Relaxed structures: amorphous SiO2/HfO2 with an oxide layer of 50% Be and 50% W

Each slab has the added oxide between SiO2 below and HfO2 above. Learned potentials melted, quenched and relaxed it. DFT then relaxed only its middle, for up to 12 steps.

A slab (Be4Hf24O112Si24W4), relaxed in r2SCAN:
168
Lattice="10.5 0 0 0 10.5 0 0 0 29" pbc="T T F"
O 1.002 2.716 5.3
O 2.278 7.878 5.322
O 2.104 0.169 5.363
O 9.487 4.816 5.418
O 1.642 5.239 5.429
O 3.65 2.209 5.566
O 10.461 9.365 5.625
Si 0.465 4.179 5.843
Si 2.14 1.703 5.915
Si 1.547 9.244 5.904
O 4.192 6.049 6.008
Si 2.596 6.413 6.027
O 9.032 7.354 6.008
O 7.857 9.764 5.971
O 6.905 5.936 6.066
O 5.622 3.816 6.164
O 6.033 1.217 6.337
Si 8.516 5.862 6.279
Si 9.152 8.893 6.436
Si 4.952 2.414 6.513
Si 5.515 5.344 6.68
Si 6.982 0.121 7.039
O 0.287 3.91 7.433
O 1.738 9.137 7.508
O 2.01 1.713 7.551
O 2.138 6.531 7.582
O 8.753 5.523 7.843
O 6.092 9.52 7.869
O 8.085 0.843 8.023
O 4.447 2.524 8.064
O 9.304 9.105 8.072
O 5.449 5.414 8.316
O 3.814 0.083 8.431
Si 2.284 7.912 8.404
Si 9.769 4.477 8.533
Si 3.244 1.565 8.593
O 3.886 8.082 8.653
Si 4.805 9.402 8.84
Si 8.758 10.266 9.063
O 8.923 3.411 9.376
O 0.162 5.393 9.528
Si 5.792 5.644 9.866
O 1.58 8.002 9.879
O 7.802 9.407 10.044
O 9.674 0.615 10.081
O 6.444 7.11 10.051
O 3.149 1.781 10.207
O 5.267 9.377 10.386
O 6.905 4.67 10.504
O 4.309 5.514 10.546
Si 6.624 8.555 10.708
Si 8.233 3.771 10.823
Si 0.315 5.239 11.118
O 1.776 4.516 11.321
Si 0.987 8.123 11.382
O 7.787 2.5 11.606
Si 3.361 4.745 11.592
O 10.323 9.201 11.574
Si 9.73 0.23 11.675
Si 3.951 1.785 11.691
O 9.462 4.52 11.652
O 5.434 1.176 11.793
O 0.402 6.686 11.835
Be 6.941 1.336 11.885
O 4.063 3.389 12.03
O 8.17 0.169 12.345
O 6.9 8.395 12.298
O 0.169 1.151 12.54
O 2.162 8.473 12.491
O 2.929 1.182 12.797
O 3.369 5.747 12.904
Be 1.482 1.455 13.155
W 7.665 9.277 13.777
Si 2.23 8.493 14.083
O 9.285 8.867 14.108
O 5.677 5.997 14.403
O 1.469 2.146 14.678
W 3.88 5.681 14.654
O 7.242 0.289 14.822
O 4.916 1.657 14.803
O 3.533 7.783 14.762
O 2.058 9.979 14.783
O 0.949 7.811 14.867
O 6.798 8.216 14.915
O 10.299 4.372 14.956
O 4.292 4.044 15.21
O 2.059 5.272 15.269
O 7.276 2.959 15.453
Hf 3.136 1.089 15.684
W 6.383 1.577 15.841
O 8.637 6.221 15.758
W 0.988 3.458 15.908
Hf 0.086 6.26 15.889
Hf 6.774 6.42 16.046
Hf 0.631 9.401 16.332
O 4.381 10.221 16.464
O 4.261 6.202 16.573
O 9.44 10.352 16.581
O 2.696 2.927 16.799
Hf 4.173 8.312 16.91
O 10.461 2.635 17.081
O 1.691 0.467 17.155
O 5.251 2.299 17.282
Hf 4.426 4.22 17.313
O 10.211 7.784 17.257
O 6.168 7.916 17.329
O 0.794 5.026 17.385
O 2.16 8.359 17.371
O 6.358 4.898 17.462
O 7.174 0.824 17.625
Si 8.669 0.142 17.969
Be 9.081 7.809 18.288
Be 9.748 2.652 18.603
O 8.402 9.187 18.684
O 9.576 1.117 18.868
O 3.35 4.754 18.852
O 8.178 6.719 18.855
O 4.145 8.246 18.947
O 8.868 3.815 18.953
Hf 1.662 1.151 19.083
O 3.579 1.24 19.11
Hf 5.54 1.339 19.12
Hf 1.5 4.779 19.257
Hf 7.322 4.856 19.317
Hf 6.561 8.135 19.302
Hf 2.227 8.206 19.409
O 0.807 2.929 19.685
O 1.147 9.855 19.744
O 5.987 3.144 19.788
O 1.02 6.627 19.793
O 5.954 10.018 19.845
O 5.905 6.388 19.934
O 2.023 1.257 21.493
O 7.27 1.253 21.481
O 2.026 4.755 21.5
O 7.273 4.76 21.484
O 2.023 8.25 21.493
O 7.272 8.252 21.488
O 4.744 1.246 21.681
O 9.999 1.256 21.683
O 4.749 4.749 21.69
O 10 4.752 21.687
O 4.747 8.246 21.688
O 9.998 8.254 21.681
Hf 0.617 3.004 21.982
Hf 5.86 2.998 21.965
Hf 0.618 6.503 21.978
Hf 5.866 6.499 21.976
Hf 0.615 10.003 21.973
Hf 5.861 9.998 21.971
Hf 3.279 1.245 23.078
Hf 8.526 1.253 23.067
Hf 3.282 4.746 23.083
Hf 8.527 4.752 23.07
Hf 3.279 8.245 23.079
Hf 8.53 8.253 23.07
O 7.235 3.005 23.433
O 7.237 6.504 23.449
O 1.988 10.002 23.445
O 7.235 10.009 23.439
O 1.987 2.998 23.457
O 4.431 2.992 23.5
O 9.675 3.002 23.503
O 1.987 6.505 23.455
O 4.431 6.495 23.506
O 9.677 6.505 23.497
O 4.43 9.995 23.503
O 9.676 10.003 23.496

A slab (Be4Hf24O112Si24W4), relaxed in r2SCAN:
168
Lattice="10.5 0 0 0 10.5 0 0 0 29" pbc="T T F"
O 3.56 4.599 5.089
O 1.228 3.155 5.292
O 6.222 5.467 5.343
O 5.62 2.829 5.415
O 1.014 5.761 5.442
O 0.452 0.403 5.686
Si 5.069 4.354 5.736
Si 2.032 4.522 5.741
O 6.392 0.08 5.8
O 8.871 6.285 5.757
O 6.923 8.059 5.864
O 0.21 8.219 5.947
Si 7.275 6.494 6.098
Si 10.4 6.647 6.243
Si 0.953 1.858 6.253
Si 6.131 1.59 6.367
Si 10.399 9.663 6.619
Si 7.186 9.444 6.679
O 8.786 9.761 6.79
O 2.431 1.623 6.862
O 7.603 1.926 6.926
O 10.278 2.245 7.307
O 4.848 4.446 7.342
O 2.263 4.556 7.353
O 5.017 1.381 7.521
O 8.531 4.134 7.682
O 7.056 6.276 7.69
Si 8.781 2.547 7.814
O 0.083 6.417 7.853
Si 3.51 1.493 8.055
O 0.661 9.747 8.065
O 6.623 9.384 8.214
Si 3.548 4.322 8.312
Si 7.683 5.137 8.62
O 3.064 0.186 8.864
O 3.448 2.837 8.959
O 8.617 2.105 9.345
Si 1.571 10.232 9.31
Si 10.365 5.869 9.379
O 6.551 4.43 9.512
O 3.576 5.369 9.515
O 8.763 5.738 9.634
O 0.601 4.505 9.764
Si 6.597 9.404 9.832
O 0.843 1.001 10.015
O 7.444 8.105 10.352
O 5.076 9.154 10.388
O 7.169 0.293 10.5
O 0.208 6.97 10.534
O 1.784 9.111 10.451
Si 8.062 1.636 10.783
Be 1.183 4.104 11.075
Si 6.527 4.32 11.128
Si 3.754 5.319 11.12
O 7.237 2.888 11.479
O 4.968 4.328 11.546
O 4.054 6.845 11.494
Si 0.497 1.328 11.566
O 9.374 1.335 11.705
Si 4.636 8.322 11.718
O 2.417 4.77 11.846
O 7.11 5.706 11.777
Si 7.383 7.319 11.782
O 1.128 2.775 11.976
Si 10.36 6.987 12.113
Si 1.848 9.213 12.075
O 1.197 0.161 12.485
O 8.846 7.521 12.459
O 6.074 8.079 12.507
O 3.437 9.118 12.492
O 10.45 5.432 12.66
O 0.974 8.008 12.735
Be 2.156 3.675 13.053
O 3.618 3.164 13.515
O 7.631 0.591 13.799
O 5.18 1.07 14.157
O 9.187 3.529 14.248
Si 10.262 4.743 14.156
O 1.226 3.937 14.441
O 7.215 8.445 14.744
W 4.665 2.655 14.847
W 6.477 10.039 14.782
O 9.828 5.974 15.089
Hf 8.501 1.935 15.186
O 4.208 6.986 15.184
O 6.521 3.008 15.257
Be 5.252 5.836 15.389
O 4.8 9.47 15.492
O 6.782 5.839 15.554
O 10.38 1.336 15.736
O 4.476 4.492 15.757
O 9.535 8.896 15.778
O 3.403 1.956 15.941
Hf 8.477 7.168 15.98
Hf 1.484 2.493 16.118
O 2.05 9.112 16.067
O 7.203 0.281 16.228
W 3.578 8.195 16.357
Hf 6.881 4.294 17.023
O 8.34 2.683 17.072
Hf 0.193 9.599 17.107
O 2.653 6.728 17.326
O 8.452 5.704 17.448
O 7.217 8.394 17.407
O 1.805 3.877 17.473
O 1.624 1.265 17.819
O 5.253 3.247 17.778
Hf 3.711 4.824 17.915
O 5.484 5.804 17.9
O 0.02 7.822 17.877
O 4.442 8.487 17.918
O 5.503 0.433 18.024
O 8.833 0.07 18.229
W 7.045 9.972 18.289
Be 2.37 0.233 18.81
O 1.803 9.35 18.82
Hf 8.801 2.13 19.139
O 7.553 3.817 19.137
Hf 1.596 7.413 19.114
O 10.189 3.688 19.206
Hf 5.082 2.031 19.305
Hf 8.853 5.366 19.323
Hf 5.477 7.298 19.304
Hf 1.485 2.737 19.368
O 3.432 3.554 19.466
O 3.376 0.971 19.732
O 3.553 6.4 19.674
O 6.586 9.07 19.747
O 7.026 1.201 19.752
O 0.07 1.272 19.843
O 0.155 6.194 19.853
O 7.126 6.339 19.87
O 1.76 2.327 21.446
O 5.262 2.33 21.444
O 8.754 2.333 21.448
O 1.776 7.576 21.439
O 5.269 7.58 21.439
O 8.762 7.581 21.446
O 1.768 5.049 21.639
O 5.268 5.051 21.642
O 8.768 5.055 21.649
O 1.765 10.301 21.635
O 5.269 10.304 21.634
O 8.767 10.303 21.638
Hf 0.015 0.917 21.929
Hf 3.516 0.918 21.924
Hf 7.016 0.922 21.927
Hf 0.02 6.164 21.929
Hf 3.52 6.167 21.926
Hf 7.016 6.17 21.931
Hf 1.766 3.581 23.032
Hf 5.265 3.581 23.032
Hf 8.764 3.582 23.036
Hf 1.77 8.829 23.024
Hf 5.269 8.832 23.024
Hf 8.767 8.834 23.029
O 0.01 2.285 23.402
O 3.515 2.287 23.399
O 7.009 2.289 23.404
O 0.025 7.535 23.396
O 3.524 7.538 23.397
O 7.014 7.54 23.404
O 3.517 9.98 23.449
O 0.02 4.727 23.461
O 3.514 4.73 23.457
O 7.015 4.732 23.461
O 0.018 9.976 23.455
O 7.019 9.982 23.452

A slab (Be4Hf24O112Si24W4), relaxed in r2SCAN:
168
Lattice="10.5 0 0 0 10.5 0 0 0 29" pbc="T T F"
O 8.038 7.598 5.228
O 1.297 8.131 5.313
O 9.515 9.741 5.25
O 1.614 5.299 5.43
O 1.598 0.231 5.477
O 8.597 4.931 5.613
O 2.584 2.646 5.727
O 6.602 9.758 5.706
Si 0.568 9.525 5.811
Si 8.099 9.102 5.857
O 4.185 0.449 6.188
O 0.085 3.268 6.225
Si 1.607 3.85 6.235
Si 8.619 6.443 6.191
Si 1.216 6.733 6.154
Si 2.69 1.112 6.31
O 10.165 6.702 6.593
Si 9.147 3.828 6.689
Si 5.559 10.349 6.846
O 7.977 2.748 6.855
O 0.426 9.484 7.437
O 2.138 6.81 7.489
O 8.351 9.051 7.469
O 6.371 1.012 7.593
O 7.773 6.522 7.564
O 2.039 4.202 7.753
O 2.243 1.185 7.879
O 9.152 0.88 8.055
Si 7.746 1.691 8.05
O 5.19 9.317 8.078
O 9.245 4.48 8.197
Si 9.56 9.828 8.225
O 4.4 3.026 8.358
Si 2.451 5.575 8.501
Si 8.066 5.465 8.745
O 4.051 5.562 8.747
O 6.657 4.666 8.824
Si 3.279 1.974 8.938
Si 5.085 4.338 9.098
Si 4.907 9.898 9.546
O 4.158 0.811 9.591
O 7.487 1.979 9.644
O 9.859 9.524 9.777
O 1.842 5.787 10.01
O 2.382 2.693 10.067
O 6.35 10.123 10.245
O 8.342 5.879 10.257
O 3.925 8.891 10.343
O 5.025 3.948 10.666
Si 7.162 0.89 10.823
O 0.254 1.37 10.773
Si 1.169 2.64 11.111
Si 10 10.468 11.095
O 0.394 4.046 11.185
O 10.366 6.809 11.319
Si 0.945 5.59 11.365
O 8.501 0.338 11.533
O 5.602 6.335 11.513
Si 8.773 6.628 11.643
O 7.722 7.892 11.732
Si 3.761 9.087 11.937
O 6.321 1.584 12.024
Si 5.15 4.846 11.994
O 3.394 0.137 12.333
O 0.313 9.721 12.255
Si 6.253 7.546 12.408
O 2.521 8.225 12.507
O 5.218 8.79 12.535
O 1.859 2.408 12.612
O 3.804 4.801 12.789
O 6.332 4.126 12.925
O 1.402 5.647 12.969
O 8.652 2.677 13.118
O 8.75 5.933 13.113
Si 1.226 8.866 13.292
W 7.021 2.509 13.506
W 2.826 1.308 13.692
Be 2.776 5.356 13.668
O 6.424 7.008 13.873
O 4.384 1.945 14.029
Be 0.347 6.276 14.144
Be 7.666 6.244 14.185
O 0.436 7.819 14.151
O 1.911 10.027 14.311
O 7.149 0.612 14.371
O 3.191 5.557 15.2
O 2.03 1.759 15.318
O 7.031 2.963 15.312
O 0.169 5.519 15.448
O 9.734 10.26 15.382
O 7.541 6.01 15.727
W 7.989 10.301 15.734
O 7.435 8.638 15.926
Hf 1.18 0.23 16.247
Be 7.281 7.242 16.588
Hf 7.038 4.342 16.665
W 3.491 5.469 16.956
O 4.973 4.234 17.149
O 7.62 0.567 17.287
O 2.124 4.185 17.341
Hf 0.223 5.339 17.325
O 4.665 6.86 17.32
O 8.821 4.617 17.498
O 2.085 6.677 17.507
O 10.464 0.855 17.577
O 2.447 10.269 17.652
O 7.146 7.081 18.125
O 10.252 7.106 18.422
O 6.971 3.445 18.468
O 5.199 0.008 18.561
O 0.122 3.617 18.659
O 3.65 5.119 19.128
O 3.589 2.285 19.208
Hf 5.252 7.205 19.246
Hf 3.462 0.102 19.287
Hf 5.18 3.621 19.331
Hf 7.063 0.22 19.374
Hf 10.278 0.332 19.428
Hf 1.974 3.607 19.41
Hf 8.766 3.688 19.443
Hf 1.762 7.333 19.408
O 8.779 9.424 19.359
Hf 8.563 7.325 19.545
O 3.572 8.369 19.474
O 8.748 1.594 19.692
O 1.149 1.752 20.043
O 1.244 5.481 20.019
O 5.987 5.467 20.017
O 6.364 8.746 20.009
O 0.951 9.093 19.973
O 6.082 1.888 20.099
O 8.92 5.493 20.141
O 2.362 0.173 21.61
O 7.612 0.172 21.615
O 2.36 3.672 21.613
O 7.612 3.672 21.616
O 2.362 7.172 21.609
O 7.614 7.171 21.615
O 5.084 0.172 21.807
O 10.334 0.172 21.803
O 5.082 3.67 21.806
O 10.332 3.673 21.807
O 5.086 7.171 21.806
O 10.333 7.173 21.806
Hf 0.948 1.924 22.094
Hf 6.2 1.922 22.099
Hf 0.947 5.424 22.093
Hf 6.199 5.42 22.097
Hf 0.949 8.922 22.092
Hf 6.2 8.922 22.096
Hf 3.612 0.171 23.197
Hf 8.865 0.171 23.198
Hf 3.611 3.67 23.197
Hf 8.862 3.671 23.201
Hf 3.612 7.171 23.194
Hf 8.863 7.172 23.199
O 2.317 1.924 23.569
O 4.759 1.921 23.624
O 7.569 1.924 23.574
O 10.01 1.92 23.62
O 2.316 5.427 23.568
O 4.757 5.42 23.619
O 7.567 5.423 23.573
O 10.009 5.423 23.622
O 2.318 8.925 23.566
O 4.759 8.92 23.619
O 7.568 8.925 23.572
O 10.011 8.922 23.619

A slab (Be4Hf24O112Si24W4), relaxed in r2SCAN:
168
Lattice="10.5 0 0 0 10.5 0 0 0 29" pbc="T T F"
O 3.55 8.438 5.108
O 6.117 7.909 5.169
O 8.722 7.001 5.34
O 0.806 8.001 5.302
O 2.307 5.9 5.549
Si 2.321 7.546 5.73
O 5.354 0.035 5.767
O 6.654 5.325 5.81
Si 4.986 8.916 5.794
Si 7.18 6.887 5.9
O 6.625 2.439 6.171
Si 10.06 7.42 6.206
O 7.717 10.283 6.636
Si 6.469 0.862 6.692
O 0.992 3.598 6.743
Si 6.401 3.985 6.753
Si 1.484 5.181 6.797
O 0.138 6.085 6.967
O 4.889 4.062 7.322
O 2.421 7.739 7.344
O 9.618 8.591 7.258
O 7.299 7.582 7.386
O 4.834 8.659 7.4
Si 8.091 9.01 7.623
O 7.447 4.266 7.952
O 2.571 5.163 8.023
Si 1.266 2.675 8.078
O 0.709 1.144 8.19
Si 3.432 8.661 8.195
O 2.777 10.134 8.187
O 6.251 1.048 8.316
O 2.889 2.609 8.269
Si 3.678 4.028 8.389
Si 1.563 0.125 9.154
O 8.359 9.268 9.221
Si 7.815 4.474 9.432
O 0.843 3.483 9.453
O 8.543 5.903 9.613
O 0.562 9.438 9.613
O 8.84 3.3 9.704
O 3.689 8.169 9.711
Si 6.155 0.667 9.891
O 3.916 4.432 9.96
O 5.857 9.588 10.154
Si 9.62 9.067 10.274
O 4.849 1.435 10.432
O 6.573 4.398 10.432
O 2.225 0.849 10.45
O 7.498 1.192 10.616
Si 10.181 3.481 10.559
O 5.847 6.959 10.588
Si 4.998 8.313 10.663
O 9.716 7.625 11.038
Si 9.056 6.161 11.131
Si 3.49 1.413 11.301
O 10.094 2.109 11.409
O 10.076 4.885 11.436
Si 6.249 5.633 11.435
O 9.351 10.1 11.475
Si 8.814 1.108 11.572
Si 3.588 4.444 11.587
O 3.321 2.872 11.919
O 7.723 6.02 12.102
O 4.56 8.527 12.219
O 4.974 5.087 12.264
O 2.349 5.171 12.295
O 3.674 0.454 12.598
O 8.323 1.413 13.069
Si 4.685 9.847 13.137
O 6.232 10.303 13.144
Be 1.369 4.808 13.404
O 1.019 3.315 13.847
O 0.432 0.498 14.01
Si 7.348 0.586 14.019
O 0.596 5.887 14.404
O 4.263 9.581 14.702
O 6.558 1.754 14.833
W 0.605 1.931 14.926
O 8.125 10.074 14.978
O 8.736 7.216 15.548
O 5.71 7.333 15.737
O 9.531 2.084 15.771
W 10.154 6.169 15.889
W 4.475 8.438 16.142
O 4.185 2.188 16.18
O 9.459 4.571 16.205
O 1.744 1.382 16.288
Hf 9.194 9.165 16.324
O 2.974 7.597 16.403
O 0.401 7.994 16.438
W 5.918 2.255 16.472
O 1.94 3.993 16.5
O 6.329 4.004 16.532
Be 2.732 2.671 16.666
Be 9.374 3.136 16.972
O 6.573 0.795 17.354
O 0.223 5.999 17.816
O 5.026 9.067 17.78
O 10.203 10.221 17.769
O 8.005 9.02 17.896
O 0.139 2.679 18.12
O 8.23 3.108 18.058
Hf 1.531 7.759 18.206
O 2.395 9.654 18.242
O 2.771 2.504 18.311
O 5.416 6.139 18.276
O 7.945 6.172 18.336
Hf 1.505 4.339 18.39
O 2.638 6.087 18.396
Hf 1.296 0.914 18.473
O 5.696 2.624 18.523
Hf 6.646 4.485 18.57
Hf 6.584 7.745 18.64
Be 6.431 1.1 18.955
O 10.382 7.987 19.488
Hf 9.146 9.746 19.597
Hf 9.273 2.715 19.728
Hf 9.343 6.182 19.742
Hf 3.866 9.598 19.748
O 5.122 0.665 19.772
Hf 4.098 2.579 19.834
Hf 4.034 6.11 19.817
O 7.775 0.902 19.927
O 10.42 4.48 19.882
O 10.381 0.878 19.982
O 5.157 4.399 20.062
O 5.148 7.952 20.064
O 2.589 0.853 20.207
O 2.656 4.283 20.188
O 7.887 4.373 20.246
O 2.584 7.886 20.162
O 7.88 7.959 20.228
O 3.738 2.641 21.858
O 8.987 2.638 21.856
O 3.739 6.13 21.856
O 8.987 6.135 21.855
O 3.741 9.63 21.852
O 8.993 9.633 21.855
O 1.208 2.633 22.047
O 6.459 2.635 22.05
O 1.209 6.132 22.047
O 6.464 9.632 22.044
O 6.46 6.133 22.052
O 1.213 9.633 22.054
Hf 2.325 0.885 22.337
Hf 7.577 0.885 22.332
Hf 2.328 4.384 22.338
Hf 7.577 4.384 22.338
Hf 2.328 7.882 22.334
Hf 7.58 7.882 22.338
Hf 4.99 2.633 23.443
Hf 10.239 2.634 23.441
Hf 4.99 6.131 23.444
Hf 10.242 6.133 23.441
Hf 4.993 9.631 23.436
Hf 10.24 9.632 23.443
O 3.694 0.886 23.807
O 8.941 0.887 23.809
O 3.695 4.391 23.817
O 8.945 4.391 23.814
O 3.697 7.884 23.806
O 8.947 7.885 23.813
O 0.884 0.885 23.866
O 6.135 0.88 23.857
O 0.888 4.381 23.864
O 6.139 4.38 23.868
O 0.89 7.881 23.864
O 6.14 7.885 23.864

A slab (Be4Hf24O112Si24W4), relaxed in r2SCAN:
168
Lattice="10.5 0 0 0 10.5 0 0 0 29" pbc="T T F"
O 10.174 3.996 5.144
O 0.719 6.55 5.212
O 10.313 9.225 5.304
O 7.575 3.194 5.446
O 9.475 1.37 5.535
O 2.319 4.42 5.522
O 6.128 1.006 5.622
O 4.923 3.544 5.796
Si 0.816 5 5.776
Si 9.132 2.937 5.852
Si 0.765 8.012 5.915
O 2.261 8.677 5.975
Si 6.217 2.586 6.123
O 4.152 6.164 6.064
Si 10.264 0.127 6.189
O 5.412 8.695 6.198
Si 3.755 4.588 6.295
O 3.888 0.28 6.375
O 1.303 0.606 6.404
Si 5.433 10.312 6.516
Si 2.505 10.096 6.777
Si 4.936 7.294 6.941
O 0.504 5.069 7.374
O 6.242 6.45 7.388
O 9.269 3.171 7.456
O 0.287 7.834 7.46
O 6.409 2.52 7.748
O 9.679 10.195 7.651
O 8.171 8.088 7.809
O 3.454 4.271 7.859
O 6.099 10.469 7.999
Si 9.75 4.507 8.241
O 4.032 7.667 8.245
Si 9.619 8.668 8.209
O 8.523 5.543 8.367
Si 7.463 6.754 8.381
O 2.544 9.824 8.37
Si 6.594 1.3 8.809
Si 3.311 8.714 9.254
O 8.121 1.198 9.383
Si 3.192 4.12 9.425
O 10.238 4.162 9.728
O 2.105 2.901 9.75
O 6.834 7.074 9.825
O 9.808 8.397 9.774
O 5.68 1.468 10.138
O 4.675 4.086 10.12
O 2.506 5.38 10.198
O 2.203 8.054 10.221
O 4.43 9.415 10.209
Si 0.7 3.185 10.594
Si 8.792 1.151 10.88
O 10.25 1.893 10.925
Si 9.47 8.645 11.335
Si 6.829 7.051 11.437
O 8.893 10.137 11.414
Si 6.041 1.609 11.717
Si 5.105 4.419 11.661
Si 2.289 5.206 11.821
O 6.296 5.537 11.805
Si 1.897 8.109 11.816
Si 4.65 9.289 11.809
O 7.646 1.746 11.87
O 1.198 3.99 11.938
O 8.345 7.557 11.862
O 5.741 8.108 12.048
O 0.401 8.663 12.108
O 5.46 2.983 12.308
O 5.308 0.235 12.412
O 1.826 6.611 12.428
O 3.166 8.96 12.421
O 3.765 4.901 12.455
O 3.705 1.372 14.535
O 6.394 1.854 14.678
W 5.229 0.332 14.818
O 4.52 9.118 14.766
O 6.928 9.917 14.832
O 6.402 5.613 14.868
O 2.112 4.479 15.027
Be 4.97 5.135 15.08
O 3.984 6.397 15.226
Be 4.88 7.737 15.352
O 1.026 1.68 15.533
O 8.454 7.29 15.686
O 4.658 3.787 15.752
Hf 2.787 2.666 15.888
O 9.543 10.485 16.165
W 2.542 5.704 16.327
Hf 7.909 9.14 16.344
Hf 6.352 2.731 16.444
O 7.775 4.147 16.374
W 7.383 5.96 16.401
O 6.045 7.641 16.392
O 1.173 6.819 16.489
O 5.133 0.676 16.561
W 0.432 0.769 17.018
O 2.527 4.242 17.441
O 2.394 1.637 17.594
O 7.376 1.601 17.776
O 3.601 6.427 17.812
O 1.169 9.741 17.771
O 6.311 5.737 17.939
O 8.809 6.075 17.885
O 9.134 8.808 17.989
O 6.718 9.377 18.042
O 10.083 1.911 18.092
O 4.996 2.531 18.268
Hf 0.078 7.424 18.35
O 4.177 9.338 18.366
Hf 5.283 7.625 18.485
Hf 5.531 0.514 18.623
O 0.748 5.6 18.832
Be 5.445 3.616 19.293
Hf 8.373 2.054 19.54
Be 0.331 4.311 19.489
Hf 2.794 2.259 19.571
O 6.936 3.799 19.614
Hf 7.878 5.649 19.633
O 1.677 7.736 19.552
Hf 2.566 9.55 19.628
Hf 2.688 5.718 19.653
Hf 8.106 9.234 19.695
O 6.859 7.459 19.782
O 6.904 0.513 20.037
O 1.634 0.715 19.961
O 1.646 3.798 20.037
O 9.422 3.976 20.004
O 4.195 4.122 20.044
O 9.367 0.36 20.101
O 4.148 0.632 20.101
O 4.174 7.239 20.125
O 9.424 7.436 20.104
O 2.995 2.224 21.747
O 2.987 5.71 21.749
O 2.994 9.214 21.748
O 8.246 9.214 21.749
O 8.246 2.226 21.751
O 8.236 5.71 21.751
O 0.269 2.216 21.941
O 5.52 2.219 21.944
O 0.263 5.712 21.946
O 0.27 9.21 21.938
O 5.516 9.215 21.945
O 5.513 5.718 21.95
Hf 4.405 0.468 22.233
Hf 9.656 0.463 22.231
Hf 4.399 3.966 22.236
Hf 9.646 3.962 22.237
Hf 4.399 7.465 22.237
Hf 9.651 7.461 22.234
Hf 1.737 2.215 23.329
Hf 6.988 2.218 23.334
Hf 1.732 5.71 23.333
Hf 6.983 5.715 23.337
Hf 1.736 9.211 23.329
Hf 6.986 9.215 23.331
O 3.027 0.467 23.697
O 8.279 0.467 23.698
O 3.023 3.964 23.707
O 8.273 3.966 23.712
O 3.024 7.463 23.704
O 8.276 7.463 23.702
O 0.589 0.461 23.756
O 5.839 0.467 23.759
O 0.582 3.962 23.763
O 5.832 3.966 23.765
O 0.585 7.464 23.761
O 5.835 7.47 23.767
